Relaxed structures from a DFT study of Y on Mo's site in free-standing monolayer 2H-MoS2

They can include metastable forms and reference structures, such as a clean host or a free molecule. Learned potentials proposed many of the starting structures, and made any amorphous part.

A slab (Mo35S72Y, net moment 1 μB), relaxed in HSE06:
108
Lattice="18.902 0 0 -9.451 16.3696 0 0 0 19" pbc="T T F"
S 6.308 1.824 7.949
S 9.451 1.823 7.946
S 12.591 1.824 7.948
S 0 2.06 7.908
S 7.879 4.549 7.947
S 11.022 4.55 7.947
S -1.598 4.64 7.943
S 1.596 4.643 7.938
S 4.733 4.552 7.947
S 14.167 4.553 7.948
S -3.156 7.299 7.941
S 0 7.315 7.94
S 3.156 7.299 7.942
S 6.304 7.274 7.947
S 9.451 7.272 7.947
S 12.597 7.273 7.947
S -4.706 9.984 7.942
S -1.567 10.006 7.941
S 1.57 10.007 7.941
S 4.708 9.986 7.942
S 7.875 9.995 7.948
S 11.025 9.994 7.949
S -6.222 12.661 7.937
S -3.113 12.71 7.94
S 0.002 12.724 7.941
S 3.116 12.712 7.94
S 6.228 12.666 7.939
S -7.651 15.331 7.903
S 7.667 15.339 7.908
S -4.625 15.427 7.936
S 4.634 15.434 7.943
S -1.548 15.453 7.941
S 1.551 15.453 7.941
S 3.14 1.806 7.978
S 15.756 1.816 7.973
S 9.457 12.747 7.979
Mo 9.452 0 9.495
Mo 4.731 2.734 9.496
Mo 7.881 2.732 9.496
Mo 11.021 2.733 9.496
Mo 14.168 2.733 9.497
Mo -1.595 2.855 9.498
Mo 1.583 2.866 9.498
Mo -3.172 5.5 9.496
Mo 0.001 5.521 9.496
Mo 3.171 5.498 9.496
Mo 6.305 5.458 9.496
Mo 9.45 5.457 9.496
Mo 12.595 5.459 9.496
Mo -4.725 8.184 9.496
Mo -1.576 8.203 9.496
Mo 1.576 8.203 9.496
Mo 4.725 8.185 9.496
Mo 7.877 8.18 9.496
Mo 11.025 8.179 9.496
Mo -6.271 10.873 9.496
Mo -3.133 10.9 9.496
Mo 0.001 10.912 9.495
Mo 3.135 10.903 9.496
Mo 6.275 10.875 9.497
Mo 9.449 10.906 9.497
Mo -7.755 13.549 9.498
Mo -4.667 13.607 9.496
Mo -1.555 13.632 9.495
Mo 1.559 13.633 9.496
Mo 4.67 13.609 9.497
Mo 7.761 13.566 9.499
Mo -6.159 16.31 9.498
Mo 6.181 16.323 9.498
Y -9.436 16.361 9.505
Mo -3.101 16.364 9.496
Mo 3.102 16.367 9.496
S 3.142 1.807 11.017
S 6.309 1.824 11.043
S 9.451 1.823 11.045
S 12.59 1.824 11.044
S 15.754 1.817 11.022
S 7.879 4.549 11.044
S 11.021 4.55 11.045
S 4.734 4.553 11.045
S 14.166 4.554 11.044
S 3.156 7.3 11.049
S 6.304 7.273 11.044
S 9.451 7.272 11.045
S 12.597 7.273 11.045
S 4.707 9.986 11.05
S 7.875 9.994 11.045
S 11.026 9.994 11.044
S 9.457 12.746 11.018
S -1.547 15.453 11.05
S 0 2.065 11.092
S -1.599 4.642 11.051
S 1.596 4.646 11.055
S -3.156 7.3 11.05
S 0 7.315 11.052
S -4.705 9.984 11.05
S -1.567 10.006 11.05
S 1.569 10.007 11.05
S -6.22 12.66 11.057
S -3.112 12.71 11.051
S 0.002 12.724 11.05
S 3.115 12.712 11.052
S 6.226 12.664 11.055
S -7.646 15.328 11.097
S 7.662 15.337 11.092
S -4.622 15.427 11.057
S 4.631 15.433 11.051
S 1.551 15.453 11.05

A slab (Mo35S72Y, net moment 3 μB), relaxed in HSE06:
108
Lattice="18.902 0 0 -9.451 16.3696 0 0 0 19" pbc="T T F"
S 0 2.06 7.894
S -1.594 4.641 7.939
S 1.595 4.64 7.939
S -3.156 7.298 7.947
S 0.001 7.314 7.945
S 3.157 7.298 7.947
S -4.708 9.986 7.947
S -1.568 10.007 7.946
S 1.57 10.007 7.946
S 4.709 9.986 7.947
S -6.229 12.668 7.94
S -3.116 12.712 7.945
S 0.001 12.724 7.946
S 3.117 12.712 7.945
S 6.23 12.668 7.94
S -7.665 15.338 7.894
S 7.667 15.339 7.894
S -4.634 15.43 7.939
S 4.635 15.43 7.939
S -1.551 15.453 7.947
S 1.552 15.453 7.947
S 3.139 1.811 7.98
S 6.309 1.823 7.952
S 9.451 1.822 7.951
S 12.594 1.823 7.952
S 15.764 1.812 7.98
S 7.879 4.549 7.952
S 11.023 4.549 7.952
S 4.734 4.551 7.952
S 14.169 4.552 7.952
S 6.304 7.273 7.951
S 9.451 7.271 7.952
S 12.598 7.273 7.951
S 7.876 9.994 7.952
S 11.027 9.994 7.952
S 9.451 12.745 7.981
Y 0.001 -0.001 9.5
Mo 9.451 0 9.5
Mo 4.734 2.732 9.5
Mo 7.881 2.731 9.5
Mo 11.022 2.731 9.5
Mo 14.169 2.732 9.5
Mo -1.59 2.868 9.5
Mo 1.59 2.868 9.5
Mo -3.168 5.496 9.5
Mo 0 5.517 9.5
Mo 3.168 5.496 9.5
Mo 6.306 5.458 9.5
Mo 9.451 5.456 9.5
Mo 12.597 5.459 9.5
Mo -4.725 8.184 9.5
Mo -1.576 8.203 9.5
Mo 1.577 8.203 9.5
Mo 4.726 8.184 9.5
Mo 7.876 8.179 9.5
Mo 11.026 8.179 9.5
Mo -6.275 10.877 9.5
Mo -3.134 10.902 9.5
Mo 0.001 10.913 9.5
Mo 3.136 10.902 9.5
Mo 6.276 10.878 9.5
Mo 9.451 10.904 9.5
Mo -7.761 13.558 9.5
Mo -4.672 13.611 9.5
Mo -1.558 13.633 9.5
Mo 1.559 13.633 9.5
Mo 4.673 13.611 9.5
Mo 7.762 13.558 9.5
Mo -6.171 16.312 9.5
Mo 6.172 16.312 9.5
Mo -3.107 16.365 9.5
Mo 3.108 16.365 9.5
S 3.139 1.812 11.02
S 6.309 1.823 11.048
S 9.451 1.822 11.049
S 12.594 1.823 11.048
S 15.764 1.812 11.019
S 7.879 4.548 11.048
S 11.023 4.548 11.048
S 4.734 4.551 11.048
S 14.169 4.551 11.048
S 6.304 7.273 11.049
S 9.451 7.271 11.049
S 12.598 7.273 11.049
S 7.876 9.994 11.048
S 11.027 9.994 11.048
S 9.451 12.745 11.02
S 0 2.06 11.106
S -1.594 4.641 11.061
S 1.595 4.64 11.061
S -3.156 7.298 11.054
S 0.001 7.314 11.055
S 3.157 7.298 11.053
S -4.708 9.986 11.054
S -1.568 10.007 11.055
S 1.569 10.007 11.055
S 4.709 9.986 11.054
S -6.228 12.668 11.061
S -3.116 12.712 11.055
S 0.001 12.724 11.055
S 3.117 12.712 11.055
S 6.23 12.668 11.061
S -7.665 15.339 11.106
S 7.667 15.339 11.106
S -4.634 15.429 11.061
S 4.635 15.43 11.061
S -1.551 15.453 11.053
S 1.552 15.453 11.053

A slab (Mo35S72Y, net moment 1 μB), relaxed in HSE06:
108
Lattice="18.902 0 0 -9.451 16.3696 0 0 0 19" pbc="T T F"
S -0.001 2.063 7.909
S -1.6 4.642 7.947
S 1.595 4.646 7.941
S -3.157 7.3 7.947
S -0.001 7.316 7.944
S 3.156 7.301 7.946
S -4.706 9.984 7.947
S -1.568 10.007 7.947
S 1.569 10.008 7.946
S 4.707 9.988 7.947
S -6.221 12.66 7.94
S -3.112 12.71 7.946
S 0.002 12.725 7.947
S 3.116 12.713 7.946
S 6.226 12.666 7.944
S -7.649 15.329 7.902
S 7.664 15.339 7.91
S -4.623 15.427 7.94
S 4.632 15.434 7.949
S -1.547 15.453 7.947
S 1.551 15.454 7.948
S 3.14 1.806 7.98
S 6.309 1.825 7.953
S 9.451 1.824 7.953
S 12.59 1.825 7.955
S 15.754 1.818 7.977
S 7.879 4.55 7.952
S 4.733 4.553 7.951
S 11.021 4.55 7.953
S 14.166 4.554 7.954
S 6.304 7.275 7.951
S 9.451 7.273 7.952
S 12.597 7.274 7.953
S 7.875 9.995 7.952
S 11.025 9.994 7.954
S 9.457 12.747 7.982
Mo 9.452 0.001 9.502
Mo 4.731 2.734 9.499
Mo 7.88 2.732 9.501
Mo 11.02 2.734 9.503
Mo 14.167 2.734 9.503
Mo -1.596 2.856 9.501
Mo 1.583 2.867 9.499
Mo -3.173 5.501 9.502
Mo 0 5.522 9.5
Mo 3.17 5.499 9.499
Mo 6.305 5.459 9.5
Mo 9.45 5.458 9.501
Mo 12.594 5.46 9.502
Mo -4.726 8.184 9.502
Mo -1.576 8.203 9.501
Mo 1.576 8.204 9.5
Mo 4.725 8.186 9.5
Mo 7.876 8.181 9.501
Mo 11.025 8.18 9.502
Mo -6.271 10.874 9.501
Mo -3.133 10.901 9.501
Mo 0.001 10.913 9.501
Mo 3.134 10.903 9.501
Mo 6.274 10.876 9.501
Mo 9.449 10.906 9.501
Mo -7.754 13.55 9.501
Mo -4.667 13.608 9.501
Mo -1.556 13.633 9.502
Mo 1.559 13.634 9.502
Mo 4.669 13.61 9.503
Mo 7.76 13.566 9.502
Mo -6.16 16.311 9.5
Mo 6.181 16.325 9.503
Y -9.436 16.361 9.5
Mo -3.101 16.365 9.5
Mo 3.101 16.367 9.503
S 3.14 1.807 11.018
S 6.308 1.825 11.047
S 15.755 1.818 11.027
S 7.877 4.55 11.049
S 4.732 4.553 11.048
S 6.303 7.274 11.049
S 9.45 7.273 11.05
S 7.875 9.995 11.05
S 11.025 9.995 11.048
S 9.458 12.747 11.02
S 9.45 1.824 11.051
S 12.59 1.825 11.051
S 0 2.063 11.092
S -1.598 4.642 11.055
S 1.596 4.645 11.058
S 11.021 4.551 11.051
S 14.166 4.555 11.051
S -3.156 7.301 11.056
S 0 7.316 11.057
S 3.156 7.3 11.054
S 12.597 7.274 11.051
S -4.706 9.984 11.056
S -1.567 10.007 11.056
S 1.569 10.007 11.056
S 4.707 9.986 11.055
S -6.221 12.661 11.061
S -3.112 12.71 11.057
S 0.001 12.724 11.057
S 3.115 12.712 11.058
S 6.227 12.666 11.06
S -7.648 15.33 11.098
S 7.666 15.339 11.093
S -4.624 15.428 11.061
S 4.632 15.434 11.057
S -1.549 15.454 11.056
S 1.55 15.454 11.057

A slab (Mo35S72Y, charge +2, net moment 1 μB), relaxed in HSE06:
108
Lattice="18.902 0 0 -9.451 16.3696 0 0 0 19" pbc="T T F"
S 6.312 1.828 7.949
S 9.451 1.824 7.946
S 12.591 1.828 7.947
S 0.002 2.095 7.925
S 11.022 4.55 7.95
S 14.163 4.546 7.95
S -1.6 4.67 7.929
S 1.603 4.67 7.93
S -3.161 7.302 7.945
S 0.001 7.322 7.944
S 3.164 7.301 7.946
S 6.309 7.271 7.947
S 9.452 7.266 7.948
S 12.595 7.271 7.945
S -4.708 9.981 7.943
S -1.569 10.007 7.942
S 1.571 10.007 7.942
S 4.711 9.981 7.944
S 7.877 9.985 7.949
S 11.027 9.986 7.949
S -6.226 12.656 7.939
S -3.112 12.707 7.943
S 0.001 12.722 7.942
S 3.114 12.707 7.942
S 6.23 12.656 7.939
S -7.64 15.336 7.918
S 7.643 15.336 7.918
S -4.609 15.42 7.933
S 4.611 15.42 7.932
S -1.548 15.455 7.946
S 1.549 15.455 7.945
S 3.122 1.807 7.985
S 15.782 1.809 7.982
S 4.741 4.545 7.952
S 7.881 4.549 7.951
S 9.453 12.73 7.971
Mo 6.345 0.002 9.501
Mo 9.452 0.006 9.5
Mo 12.559 0.002 9.499
Mo 4.732 2.725 9.502
Mo 7.884 2.73 9.501
Mo 11.02 2.73 9.5
Mo 14.171 2.725 9.499
Mo -1.59 2.916 9.5
Mo 1.592 2.916 9.501
Mo -3.173 5.495 9.499
Mo 0.001 5.522 9.5
Mo 3.175 5.495 9.501
Mo 6.306 5.46 9.501
Mo 9.452 5.455 9.5
Mo 12.597 5.46 9.499
Mo -1.579 8.206 9.5
Mo 1.581 8.206 9.5
Mo 4.734 8.181 9.501
Mo 7.878 8.174 9.5
Mo 11.026 8.174 9.5
Mo 14.17 8.181 9.499
Mo -6.275 10.87 9.499
Mo -3.135 10.899 9.499
Mo 0.001 10.911 9.499
Mo 3.137 10.899 9.499
Mo 6.278 10.87 9.499
Mo 9.452 10.895 9.499
Mo -7.766 13.544 9.5
Mo 7.769 13.545 9.499
Mo -4.668 13.607 9.5
Mo -1.554 13.631 9.5
Mo 1.557 13.631 9.499
Mo 4.67 13.607 9.498
Mo -6.139 16.285 9.501
Mo 6.142 16.286 9.499
Y 9.453 16.359 9.5
S 3.121 1.807 11.018
S 15.781 1.808 11.016
S 14.163 4.545 11.049
S 9.452 12.73 11.028
S 6.312 1.827 11.053
S 9.452 1.823 11.055
S 12.592 1.827 11.051
S 0.001 2.095 11.075
S 4.741 4.546 11.051
S 7.881 4.549 11.051
S 11.023 4.549 11.05
S -1.601 4.67 11.07
S 1.603 4.67 11.071
S -3.161 7.301 11.054
S 0.001 7.323 11.056
S 3.163 7.302 11.055
S 6.309 7.272 11.055
S 9.452 7.267 11.052
S 12.595 7.271 11.053
S -4.708 9.981 11.055
S -1.569 10.007 11.057
S 1.571 10.008 11.057
S 4.711 9.982 11.056
S 7.877 9.986 11.051
S 11.027 9.986 11.05
S -6.227 12.656 11.06
S -3.111 12.707 11.056
S 0.002 12.722 11.057
S 3.114 12.707 11.056
S 6.229 12.657 11.059
S -7.64 15.335 11.082
S 7.642 15.336 11.081
S -4.609 15.419 11.068
S 4.612 15.42 11.066
S -1.547 15.455 11.054
S 1.55 15.455 11.053

A slab (Mo35S72Y, charge -1), relaxed in r2SCAN+rVV10:
108
Lattice="19.0338 0 0 -9.5169 16.4837 0 0 0 19" pbc="T T F"
S 6.354 1.835 7.945
S 9.519 1.835 7.943
S 12.685 1.835 7.945
S 0.003 2.076 7.914
S 4.767 4.584 7.945
S 7.936 4.581 7.943
S 11.103 4.581 7.943
S 14.272 4.584 7.945
S -1.607 4.676 7.94
S 1.612 4.675 7.94
S 6.349 7.325 7.943
S 9.519 7.324 7.943
S 12.689 7.325 7.943
S -3.175 7.354 7.936
S 0.003 7.368 7.935
S 3.179 7.354 7.936
S -4.735 10.057 7.936
S -1.576 10.078 7.936
S 1.581 10.078 7.936
S 4.74 10.057 7.936
S 7.932 10.067 7.945
S 11.107 10.067 7.945
S -6.271 12.754 7.94
S -3.134 12.801 7.935
S 0.002 12.813 7.936
S 3.139 12.801 7.935
S 6.276 12.753 7.94
S -7.717 15.447 7.914
S 7.722 15.447 7.914
S -4.662 15.541 7.94
S 4.666 15.541 7.94
S -1.558 15.559 7.936
S 1.563 15.559 7.936
S 3.166 1.827 7.967
S 15.874 1.827 7.968
S 9.52 12.832 7.967
Y 0.002 0.001 9.501
Mo 4.764 2.75 9.499
Mo 14.275 2.749 9.499
Mo 7.937 2.751 9.499
Mo 11.102 2.751 9.499
Mo -1.598 2.87 9.5
Mo 1.604 2.869 9.5
Mo -3.19 5.544 9.499
Mo 3.195 5.544 9.499
Mo 6.351 5.497 9.499
Mo 9.519 5.495 9.499
Mo 12.687 5.497 9.499
Mo 0.002 5.564 9.499
Mo -4.753 8.244 9.499
Mo 4.758 8.244 9.499
Mo 7.934 8.238 9.499
Mo 11.105 8.238 9.499
Mo -1.584 8.263 9.499
Mo 1.589 8.263 9.499
Mo -6.31 10.949 9.499
Mo 6.315 10.948 9.499
Mo -3.152 10.979 9.499
Mo 0.002 10.99 9.499
Mo 3.157 10.979 9.499
Mo 9.519 10.987 9.499
Mo -7.83 13.664 9.5
Mo -4.697 13.703 9.499
Mo -1.566 13.727 9.499
Mo 1.571 13.727 9.499
Mo 4.702 13.703 9.499
Mo 7.836 13.663 9.5
Mo -6.229 16.437 9.5
Mo 6.234 16.436 9.5
Mo -3.118 16.478 9.499
Mo 0.002 16.481 9.499
Mo 3.123 16.478 9.499
S 3.166 1.827 11.032
S 15.873 1.827 11.032
S 9.52 12.831 11.032
S 6.355 1.835 11.054
S 9.519 1.835 11.055
S 12.684 1.835 11.054
S 0.003 2.077 11.086
S 4.767 4.585 11.054
S 7.936 4.581 11.055
S 11.103 4.581 11.055
S 14.272 4.584 11.054
S -1.607 4.676 11.059
S 1.612 4.675 11.059
S 6.349 7.325 11.055
S 9.519 7.324 11.055
S 12.689 7.325 11.055
S -3.175 7.354 11.062
S 0.003 7.368 11.063
S 3.179 7.354 11.062
S -4.735 10.057 11.062
S -1.576 10.078 11.062
S 1.581 10.079 11.062
S 4.74 10.056 11.062
S 7.932 10.066 11.054
S 11.107 10.066 11.053
S -6.271 12.753 11.059
S -3.134 12.801 11.063
S 0.002 12.813 11.062
S 3.139 12.801 11.063
S 6.276 12.753 11.059
S -7.717 15.447 11.086
S 7.722 15.446 11.086
S -4.661 15.541 11.059
S 4.666 15.541 11.059
S -1.558 15.559 11.062
S 1.563 15.559 11.062

A slab (Mo35S72Y, charge -1, net moment 2 μB), relaxed in r2SCAN+rVV10:
108
Lattice="19.0338 0 0 -9.5169 16.4837 0 0 0 19" pbc="T T F"
S 6.35 1.831 7.943
S 9.519 1.831 7.943
S 12.687 1.831 7.943
S 0.002 2.072 7.887
S 4.764 4.578 7.945
S 7.934 4.577 7.944
S 11.104 4.577 7.944
S 14.274 4.578 7.945
S -1.602 4.675 7.931
S 1.606 4.675 7.931
S 6.348 7.322 7.943
S 9.519 7.32 7.943
S 12.69 7.322 7.943
S -3.176 7.351 7.937
S 0.002 7.367 7.936
S 3.18 7.351 7.938
S -4.74 10.06 7.936
S -1.579 10.078 7.937
S 1.583 10.078 7.937
S 4.744 10.06 7.936
S 7.929 10.061 7.945
S 11.108 10.061 7.945
S -6.294 12.766 7.942
S -3.142 12.801 7.936
S 0.002 12.812 7.936
S 3.146 12.801 7.936
S 6.298 12.766 7.942
S -7.734 15.461 7.89
S -4.671 15.535 7.935
S 4.675 15.535 7.935
S 7.738 15.461 7.89
S -1.563 15.558 7.938
S 1.567 15.558 7.938
S 3.153 1.821 7.974
S 15.884 1.821 7.974
S 9.519 12.811 7.956
Y 0.002 0.008 9.5
Mo 4.762 2.744 9.499
Mo 7.934 2.746 9.499
Mo 11.103 2.746 9.499
Mo 14.275 2.744 9.499
Mo -1.599 2.89 9.5
Mo 1.602 2.89 9.5
Mo -3.186 5.537 9.499
Mo 3.189 5.537 9.499
Mo 6.348 5.493 9.499
Mo 9.519 5.491 9.499
Mo 12.689 5.493 9.499
Mo 0.002 5.559 9.499
Mo -4.756 8.244 9.499
Mo 4.76 8.244 9.499
Mo 7.933 8.233 9.499
Mo 11.105 8.233 9.499
Mo -1.586 8.262 9.499
Mo 1.589 8.262 9.499
Mo -6.315 10.954 9.499
Mo -3.157 10.979 9.499
Mo 0.002 10.989 9.499
Mo 3.161 10.979 9.499
Mo 6.319 10.954 9.499
Mo 9.519 10.976 9.499
Mo -7.872 13.662 9.5
Mo -4.708 13.705 9.499
Mo -1.57 13.725 9.499
Mo 1.574 13.725 9.499
Mo 4.712 13.706 9.499
Mo 7.876 13.662 9.5
Mo -6.236 16.415 9.5
Mo 6.239 16.415 9.5
Mo -3.129 16.476 9.499
Mo 0.002 16.479 9.499
Mo 3.132 16.476 9.499
S 3.153 1.821 11.025
S 15.884 1.821 11.026
S 9.519 12.81 11.042
S 6.351 1.831 11.055
S 9.519 1.831 11.055
S 12.687 1.831 11.055
S 0.002 2.073 11.113
S 4.764 4.578 11.053
S 7.934 4.577 11.054
S 11.104 4.577 11.054
S 14.274 4.579 11.053
S -1.603 4.675 11.068
S 1.606 4.675 11.068
S 6.348 7.322 11.055
S 9.519 7.32 11.055
S 12.69 7.322 11.055
S -3.176 7.352 11.06
S 0.002 7.368 11.062
S 3.18 7.352 11.06
S -4.74 10.06 11.061
S -1.579 10.079 11.061
S 1.582 10.079 11.061
S 4.744 10.06 11.061
S 7.929 10.061 11.053
S 11.108 10.061 11.053
S -6.294 12.766 11.056
S -3.142 12.8 11.062
S 0.002 12.812 11.061
S 3.146 12.801 11.062
S 6.298 12.766 11.056
S -7.733 15.461 11.11
S -4.671 15.535 11.064
S 4.675 15.535 11.064
S 7.737 15.461 11.109
S -1.563 15.557 11.06
S 1.567 15.557 11.06

A slab (Mo35S72Y, charge -1, net moment 2 μB), relaxed in HSE06:
108
Lattice="18.902 0 0 -9.451 16.3696 0 0 0 19" pbc="T T F"
S 0 2.067 7.894
S -1.594 4.647 7.94
S 1.593 4.648 7.938
S -3.156 7.303 7.949
S 0 7.32 7.947
S 3.156 7.304 7.948
S -4.709 9.992 7.948
S -1.569 10.011 7.948
S 1.57 10.011 7.949
S 4.709 9.992 7.948
S -3.122 12.713 7.947
S 0.001 12.725 7.949
S 3.123 12.714 7.948
S -7.673 15.353 7.894
S -4.636 15.426 7.942
S 4.638 15.427 7.947
S 7.673 15.354 7.898
S -1.552 15.451 7.949
S 3.13 1.808 7.984
S 6.306 1.82 7.953
S 9.451 1.82 7.954
S 12.596 1.819 7.955
S 15.769 1.808 7.986
S 4.729 4.549 7.954
S 7.877 4.547 7.954
S 11.025 4.547 7.955
S 14.173 4.549 7.956
S 6.302 7.273 7.954
S 9.451 7.27 7.953
S 12.6 7.273 7.954
S 7.871 9.991 7.956
S 11.031 9.991 7.956
S -6.254 12.679 7.952
S 6.254 12.679 7.953
S 9.451 12.719 7.967
S 1.554 15.451 7.95
Y 0.002 0.002 9.499
Mo 4.729 2.728 9.499
Mo 7.878 2.729 9.501
Mo 11.024 2.729 9.502
Mo 14.172 2.728 9.503
Mo -1.59 2.875 9.501
Mo 1.587 2.877 9.5
Mo -3.166 5.501 9.502
Mo 0 5.524 9.501
Mo 3.166 5.501 9.5
Mo 6.302 5.457 9.501
Mo 9.451 5.454 9.501
Mo 12.599 5.457 9.502
Mo -4.725 8.189 9.502
Mo -1.576 8.207 9.502
Mo 1.577 8.207 9.502
Mo 4.725 8.189 9.502
Mo 7.876 8.176 9.502
Mo 11.026 8.176 9.502
Mo -6.273 10.88 9.502
Mo -3.137 10.904 9.502
Mo 0 10.915 9.503
Mo 3.137 10.905 9.503
Mo 6.273 10.879 9.503
Mo 9.451 10.898 9.502
Mo -7.823 13.563 9.501
Mo -4.677 13.612 9.501
Mo -1.56 13.631 9.502
Mo 1.561 13.631 9.503
Mo 4.677 13.612 9.504
Mo 7.823 13.564 9.502
Mo -6.186 16.298 9.499
Mo 6.189 16.3 9.504
Mo -3.108 16.363 9.501
Mo 0 16.366 9.502
Mo 3.107 16.363 9.504
S 3.13 1.808 11.014
S 6.304 1.82 11.048
S 9.45 1.82 11.049
S 15.771 1.809 11.019
S 4.729 4.548 11.046
S 7.877 4.547 11.048
S 11.025 4.547 11.049
S 14.173 4.55 11.048
S 6.302 7.272 11.049
S 9.451 7.27 11.05
S 12.6 7.273 11.049
S 7.872 9.991 11.048
S 11.031 9.991 11.048
S 9.452 12.719 11.036
S 12.596 1.82 11.051
S 0.001 2.066 11.106
S -1.593 4.646 11.062
S 1.593 4.647 11.062
S -3.156 7.303 11.055
S 0 7.319 11.057
S 3.156 7.302 11.054
S -4.71 9.992 11.056
S -1.57 10.01 11.056
S 1.57 10.01 11.056
S 4.71 9.991 11.057
S -6.254 12.679 11.051
S -3.123 12.713 11.057
S 0 12.725 11.057
S 3.123 12.713 11.058
S 6.255 12.679 11.052
S -7.673 15.354 11.105
S -4.637 15.427 11.058
S 4.638 15.428 11.061
S 7.676 15.354 11.106
S -1.554 15.451 11.054
S 1.553 15.451 11.056

A slab (Mo35S72Y, charge -1), relaxed in HSE06:
108
Lattice="18.902 0 0 -9.451 16.3696 0 0 0 19" pbc="T T F"
S 0 2.068 7.912
S -1.596 4.647 7.944
S 1.597 4.647 7.944
S -3.155 7.304 7.944
S 0 7.319 7.943
S 3.156 7.304 7.944
S -4.706 9.989 7.944
S -1.568 10.009 7.944
S 1.569 10.009 7.944
S 4.707 9.989 7.944
S -6.24 12.67 7.948
S -3.118 12.712 7.943
S 0 12.724 7.944
S 3.118 12.712 7.943
S 6.24 12.67 7.948
S -7.661 15.343 7.91
S 7.662 15.343 7.91
S -4.631 15.43 7.945
S 4.631 15.43 7.945
S -1.55 15.451 7.944
S 1.551 15.451 7.944
S 3.139 1.81 7.98
S 6.308 1.822 7.952
S 9.451 1.822 7.951
S 12.595 1.822 7.952
S 15.763 1.81 7.979
S 7.878 4.549 7.951
S 11.024 4.549 7.951
S 4.731 4.552 7.952
S 14.171 4.552 7.952
S 6.303 7.274 7.951
S 9.451 7.272 7.95
S 12.6 7.274 7.951
S 7.873 9.994 7.953
S 11.029 9.994 7.953
S 9.451 12.731 7.97
Mo 4.73 2.73 9.499
Mo 7.879 2.731 9.499
Mo 11.023 2.731 9.498
Mo 14.172 2.73 9.499
Mo -1.589 2.862 9.5
Mo 1.589 2.863 9.5
Mo -3.169 5.505 9.499
Mo 0 5.527 9.499
Mo 3.17 5.505 9.499
Mo 6.304 5.458 9.499
Mo 9.451 5.456 9.498
Mo 12.598 5.458 9.498
Mo -4.723 8.188 9.498
Mo -1.576 8.207 9.499
Mo 1.576 8.207 9.499
Mo 4.724 8.188 9.498
Mo 7.877 8.178 9.498
Mo 11.026 8.178 9.498
Mo -6.269 10.875 9.499
Mo -3.134 10.904 9.499
Mo 0 10.914 9.498
Mo 3.134 10.904 9.499
Mo 6.27 10.875 9.499
Mo 9.451 10.904 9.499
Mo -7.797 13.564 9.5
Mo -4.67 13.609 9.499
Mo -1.558 13.631 9.499
Mo 1.559 13.632 9.499
Mo 4.67 13.609 9.499
Mo 7.798 13.564 9.5
Mo -6.183 16.31 9.5
Mo 6.184 16.311 9.5
Mo -3.1 16.364 9.499
Mo 0 16.367 9.499
Mo 3.101 16.364 9.499
Y 9.451 16.364 9.501
S 3.139 1.81 11.019
S 6.308 1.822 11.046
S 9.451 1.822 11.046
S 12.594 1.822 11.046
S 15.763 1.81 11.02
S 7.878 4.549 11.046
S 11.024 4.549 11.046
S 4.731 4.552 11.045
S 14.171 4.552 11.045
S 6.303 7.274 11.046
S 9.451 7.272 11.047
S 12.6 7.274 11.046
S 7.873 9.994 11.045
S 11.03 9.994 11.045
S 6.24 12.67 11.05
S 9.451 12.73 11.028
S 0 2.069 11.088
S -1.597 4.647 11.054
S 1.597 4.648 11.054
S -3.156 7.304 11.053
S 0 7.319 11.055
S 3.156 7.304 11.053
S -4.706 9.989 11.054
S -1.568 10.009 11.053
S 1.569 10.01 11.053
S 4.706 9.989 11.054
S -6.239 12.67 11.05
S -3.117 12.712 11.054
S 0 12.724 11.053
S 3.118 12.712 11.054
S -7.66 15.342 11.09
S 7.661 15.342 11.09
S -4.63 15.429 11.053
S 4.63 15.43 11.053
S -1.55 15.451 11.053
S 1.55 15.451 11.053
